Relaxed structures: β-Al1.5In0.5O3/β-Al0.5In0.5GaO3 on β-Al0.75In0.25GaO3(−201)

Each layer is strained to the substrate's lattice, and an alloy is one ordered cell. In a superlattice, the layers' middles were held while the interfaces relaxed.

Bulk beta-Al0.5In0.5GaO3, strained in its (-201) plane (Al0.5In0.5GaO3), relaxed in r2SCAN:
{"group": "P2/m", "cell": {"a": 5.937, "b": 3.037, "c": 12.32, "beta": 102.5}, "sites": [["Al", "2n", 0.1572, 0.5, 0.8536], ["Ga", "2m", 0.2965, 0, 0.0901], ["Ga", "2n", 0.1902, 0.5, 0.3986], ["In", "2m", 0.3432, 0, 0.6623], ["O", "2m", 0.0382, 0, 0.1521], ["O", "2m", 0.2295, 0, 0.4855], ["O", "2m", 0.3854, 0, 0.8419], ["O", "2n", 0.1026, 0.5, 0.6891], ["O", "2n", 0.2584, 0.5, 0.0048], ["O", "2n", 0.4133, 0.5, 0.3205]]}

A superlattice of the two layers (24 Al, 12 Ga, 12 In and 72 O atoms), relaxed in r2SCAN:
120
Lattice="14.7882 0 0 0 3.037 0 5.8814 0 28.5182" pbc="T T T"
In 4.994 0 -0.002
In 9.785 0 0.001
Al 2.182 1.518 0.036
O 13.209 0 0.915
O 10.931 1.518 1.015
O 3.117 0 1.083
O 5.666 1.518 1.245
O 0.842 1.518 1.285
O 8.177 0 1.418
Ga 14.797 0 1.877
Ga 7.306 1.518 1.987
Ga 10.937 1.518 2.853
Ga 3.447 0 2.951
O 10.097 0 3.47
O 12.599 1.518 3.539
O 2.616 1.518 3.554
O 15.121 0 3.738
O 7.326 1.518 3.828
O 5.044 0 3.902
In 13.231 0 4.806
Al 1.252 1.518 4.777
In 8.467 0 4.856
Al 5.655 1.518 4.879
O 1.863 0 5.747
O 14.364 1.518 5.835
O 6.578 0 5.926
O 4.292 1.518 6.1
O 9.113 1.518 6.114
O 11.618 0 6.205
Ga 3.458 0 6.695
Ga 10.769 1.518 6.814
Ga 14.382 1.518 7.672
Ga 6.905 0 7.791
O 13.533 0 8.281
O 6.071 1.518 8.386
O 16.038 1.518 8.372
O 3.785 0 8.56
O 8.5 0 8.739
O 10.787 1.518 8.652
In 16.684 0 9.631
Al 4.708 1.518 9.608
In 11.92 0 9.681
Al 9.111 1.518 9.71
O 5.319 0 10.585
O 10.03 0 10.748
O 3.037 1.518 10.659
O 7.746 1.518 10.932
O 12.552 1.518 10.947
O 15.054 0 11.016
Ga 6.916 0 11.536
Ga 14.214 1.518 11.633
Ga 3.056 1.518 12.499
Ga 10.354 0 12.609
O 16.974 0 13.068
O 4.696 1.518 13.242
O 9.52 1.518 13.201
O 7.245 0 13.404
O 14.22 1.518 13.472
O 11.942 0 13.572
In 5.369 0 14.488
In 15.366 0 14.486
Al 8.181 1.518 14.45
Al 12.556 1.518 14.533
O 8.844 0 15.404
O 6.516 1.518 15.525
O 13.486 0 15.599
O 11.158 1.518 15.736
O 16.105 1.518 15.669
O 3.676 0 15.842
Al 10.408 0 16.256
Al 17.683 1.518 16.344
Al 6.478 1.518 17.295
Al 13.75 0 17.395
O 5.679 0 17.765
O 13.001 1.518 17.905
O 8.039 1.518 18.018
O 10.678 0 18.058
O 17.634 1.518 18.113
O 15.309 0 18.257
In 3.997 0 19.137
Al 11.625 1.518 19.133
In 8.81 0 19.186
Al 15.974 1.518 19.196
O 12.29 0 20.077
O 9.971 1.518 20.209
O 16.917 0 20.263
O 4.758 1.518 20.311
O 14.597 1.518 20.426
O 7.117 0 20.553
Al 13.85 0 20.942
Al 6.322 1.518 21.025
Al 9.922 1.518 21.98
Al 17.183 0 22.062
O 9.127 0 22.451
O 16.436 1.518 22.579
O 14.116 0 22.741
O 11.486 1.518 22.694
O 6.273 1.518 22.796
O 18.742 0 22.928
In 7.434 0 23.819
Al 15.059 1.518 23.808
In 12.247 0 23.868
Al 19.408 1.518 23.872
O 15.723 0 24.747
O 5.566 0 24.947
O 13.398 1.518 24.892
O 8.205 1.518 24.987
O 18.032 1.518 25.099
O 10.565 0 25.24
Al 17.283 0 25.609
Al 9.767 1.518 25.71
Al 5.836 0 26.749
Al 13.349 1.518 26.661
O 12.568 0 27.163
O 14.927 1.518 27.336
O 19.874 1.518 27.268
O 17.546 0 27.405
O 9.728 1.518 27.48
O 7.4 0 27.601
Al 18.477 1.518 28.472
